Relaxed crystal structures

CaNiCrO(PO4)2 (Pnma), relaxed in r2SCAN+U:
{"group": "Pnma", "cell": {"a": 13.992, "b": 6.394, "c": 7.418}, "sites": [["Ca", "4c", 0.2203, 0.25, 0.1281], ["Ni", "4a", 0, 0, 0], ["Cr", "4c", 0.115, 0.25, 0.6565], ["P", "4c", 0.3043, 0.25, 0.6039], ["P", "4c", 0.44, 0.25, 0.1509], ["O", "4c", 0.0139, 0.25, 0.4983], ["O", "4c", 0.0537, 0.25, 0.8538], ["O", "4c", 0.2252, 0.25, 0.4569], ["O", "4c", 0.2407, 0.25, 0.7781], ["O", "4c", 0.4928, 0.25, 0.3311], ["O", "8d", 0.1282, 0.561, 0.6383], ["O", "8d", 0.135, 0.5525, 0.0976]]}

Li4NiSi2O7 (Cc), relaxed in r2SCAN+U:
{"group": "Cc", "cell": {"a": 13.128, "b": 5.421, "c": 7.905, "beta": 95.72}, "sites": [["Li", "4a", 0, 0.1464, 0], ["Li", "4a", 0.0693, 0.3283, 0.3505], ["Li", "4a", 0.2015, 0.342, 0.0701], ["Li", "4a", 0.2727, 0.1867, 0.422], ["Ni", "4a", 0.4234, 0.1571, 0.1493], ["Si", "4a", 0.1412, 0.1701, 0.7071], ["Si", "4a", 0.3534, 0.3347, 0.7796], ["O", "4a", 0.0511, 0.308, 0.8011], ["O", "4a", 0.1164, 0.1172, 0.175], ["O", "4a", 0.1676, 0.3182, 0.5411], ["O", "4a", 0.2504, 0.1911, 0.8458], ["O", "4a", 0.3247, 0.3783, 0.241], ["O", "4a", 0.3868, 0.1933, 0.6114], ["O", "4a", 0.4448, 0.3118, 0.9328]]}

Ca2NiWO6 (P21/c), relaxed in r2SCAN+U:
{"group": "P2_1/c", "cell": {"a": 5.388, "b": 5.553, "c": 9.351, "beta": 124.8}, "sites": [["Ca", "4e", 0.2348, 0.0535, 0.7476], ["Ni", "2a", 0, 0, 0], ["W", "2d", 0.5, 0, 0.5], ["O", "4e", 0.1682, 0.1942, 0.4559], ["O", "4e", 0.2599, 0.7156, 0.4505], ["O", "4e", 0.3497, 0.0279, 0.2591]]}

Ni11NbO8(BO3)4 (C2/c), relaxed in r2SCAN+U:
{"group": "C2/c", "cell": {"a": 10.469, "b": 6.143, "c": 21.609, "beta": 101.56}, "sites": [["Ni", "4a", 0, 0, 0], ["Ni", "4c", 0.25, 0.25, 0], ["Ni", "4e", 0, 0.8054, 0.25], ["Ni", "8f", 0.109, 0.3124, 0.1086], ["Ni", "8f", 0.1232, 0.3697, 0.5016], ["Ni", "8f", 0.1437, 0.0579, 0.3937], ["Ni", "8f", 0.2485, 0.4338, 0.7503], ["Nb", "4e", 0, 0.2754, 0.25], ["B", "8f", 0.117, 0.1871, 0.6318], ["B", "8f", 0.131, 0.4419, 0.8704], ["O", "8f", 0.0487, 0.0163, 0.5998], ["O", "8f", 0.0755, 0.3148, 0.014], ["O", "8f", 0.0903, 0.3874, 0.4024], ["O", "8f", 0.1001, 0.4478, 0.8036], ["O", "8f", 0.1026, 0.0624, 0.3003], ["O", "8f", 0.1392, 0.3206, 0.2033], ["O", "8f", 0.145, 0.1881, 0.698], ["O", "8f", 0.1589, 0.3575, 0.5998], ["O", "8f", 0.1869, 0.0523, 0.4871], ["O", "8f", 0.2002, 0.2698, 0.8995]]}

Ni11NbO8(BO3)4 (Pm), relaxed in r2SCAN+U:
{"group": "Pm", "cell": {"a": 12.321, "b": 3.022, "c": 9.179, "beta": 90.52}, "sites": [["Ni", "1a", 0, 0, 0], ["Ni", "1a", 0.5094, 0, 0.5148], ["Ni", "1b", 0.5118, 0.5, 0.0119], ["Ni", "1b", -0.0011, 0.5, 0.5292], ["Ni", "1a", 0.299, 0, 0.0059], ["Ni", "1a", 0.7248, 0, 0.0123], ["Ni", "1a", 0.2292, 0, 0.5359], ["Ni", "1a", 0.7849, 0, 0.5167], ["Nb", "1b", 0.1215, 0.5, 0.2561], ["Ni", "1b", 0.8863, 0.5, 0.775], ["Ni", "1b", 0.3998, 0.5, 0.7539], ["Ni", "1b", 0.6214, 0.5, 0.2731], ["B", "1b", 0.3703, 0.5, 0.2873], ["B", "1b", 0.6469, 0.5, 0.7372], ["B", "1b", 0.1483, 0.5, 0.795], ["B", "1b", 0.8646, 0.5, 0.2427], ["O", "1b", 0.0516, 0.5, 0.8698], ["O", "1b", 0.9679, 0.5, 0.1684], ["O", "1b", 0.4627, 0.5, 0.3655], ["O", "1b", 0.5506, 0.5, 0.6606], ["O", "1a", 0.0846, 0, 0.3932], ["O", "1a", 0.9275, 0, 0.6282], ["O", "1a", 0.436, 0, 0.9013], ["O", "1a", 0.5861, 0, 0.13], ["O", "1b", 0.268, 0.5, 0.3623], ["O", "1b", 0.743, 0.5, 0.6611], ["O", "1b", 0.246, 0.5, 0.8675], ["O", "1b", 0.7727, 0.5, 0.1632], ["O", "1a", 0.1555, 0, 0.126], ["O", "1a", 0.8607, 0, 0.9082], ["O", "1a", 0.368, 0, 0.6234], ["O", "1a", 0.6492, 0, 0.4034], ["O", "1b", 0.3636, 0.5, 0.1383], ["O", "1b", 0.6495, 0.5, 0.8877], ["O", "1b", 0.147, 0.5, 0.6425], ["O", "1b", 0.8681, 0.5, 0.3908]]}

Ni11NbO8(BO3)4 (Pmc21), relaxed in r2SCAN+U:
{"group": "Pmc2_1", "cell": {"a": 6.012, "b": 9.195, "c": 12.306}, "sites": [["Ni", "4c", 0.2558, 0.7437, 0], ["Ni", "4c", 0.2542, 0.7428, 0.2866], ["Ni", "4c", 0.2571, 0.7394, 0.7217], ["Ni", "2a", 0, 0.2677, 0.0015], ["Ni", "2b", 0.5, 0.2508, 0.0007], ["Nb", "2a", 0, 0.9904, 0.12], ["Ni", "2b", 0.5, 0.9937, 0.1149], ["Ni", "2a", 0, 0.5122, 0.8865], ["Ni", "2b", 0.5, 0.5096, 0.8897], ["B", "2a", 0, 0.0148, 0.3655], ["B", "2b", 0.5, 0.0271, 0.3616], ["B", "2a", 0, 0.4696, 0.6427], ["B", "2b", 0.5, 0.4738, 0.642], ["O", "2a", 0, 0.6051, 0.0452], ["O", "2b", 0.5, 0.6028, 0.0461], ["O", "2a", 0, 0.9066, 0.9613], ["O", "2b", 0.5, 0.8987, 0.9603], ["O", "2a", 0, 0.0937, 0.269], ["O", "2b", 0.5, 0.1022, 0.2635], ["O", "2a", 0, 0.397, 0.7401], ["O", "2b", 0.5, 0.4002, 0.7389], ["O", "2a", 0, 0.8674, 0.3631], ["O", "2b", 0.5, 0.8773, 0.3605], ["O", "2a", 0, 0.6208, 0.6445], ["O", "2b", 0.5, 0.6246, 0.6415], ["O", "4c", 0.2346, 0.1367, 0.0784], ["O", "4c", 0.2634, 0.3688, 0.9248], ["O", "4c", 0.2385, 0.8586, 0.1479], ["O", "4c", 0.2638, 0.6413, 0.8599]]}

CaNiP2O7 (P-1), relaxed in r2SCAN+U:
{"group": "P-1", "cell": {"a": 6.4, "b": 6.512, "c": 6.576, "alpha": 66.28, "beta": 87.6, "gamma": 82.68}, "sites": [["Ca", "2i", 0.1358, 0.2341, 0.3149], ["Ni", "2i", 0.3532, 0.4003, 0.7215], ["P", "2i", 0.1412, 0.7316, 0.2483], ["P", "2i", 0.3738, 0.8605, 0.8286], ["O", "2i", 0.0303, 0.3923, 0.7901], ["O", "2i", 0.0644, 0.8833, 0.3636], ["O", "2i", 0.2228, 0.8953, 0.0176], ["O", "2i", 0.2715, 0.7056, 0.7535], ["O", "2i", 0.3277, 0.5511, 0.3658], ["O", "2i", 0.3776, 0.1012, 0.656], ["O", "2i", 0.4113, 0.246, 0.0609]]}

Ni2Si(P2O7)2 (C2/c), relaxed in r2SCAN+U:
{"group": "C2/c", "cell": {"a": 16.93, "b": 4.91, "c": 12.22, "beta": 103.63}, "sites": [["Ni", "8f", 0.2476, 0.1498, 0.129], ["Si", "4e", 0, 0.8385, 0.25], ["P", "8f", 0.1267, 0.3683, 0.6365], ["P", "8f", 0.1365, 0.1663, 0.4158], ["O", "8f", 0.0456, 0.353, 0.6776], ["O", "8f", 0.0642, 0.0299, 0.3318], ["O", "8f", 0.0955, 0.2172, 0.5186], ["O", "8f", 0.1442, 0.3404, 0.1201], ["O", "8f", 0.1544, 0.4305, 0.3678], ["O", "8f", 0.1946, 0.1968, 0.7073], ["O", "8f", 0.2056, 0.0318, 0.9553]]}
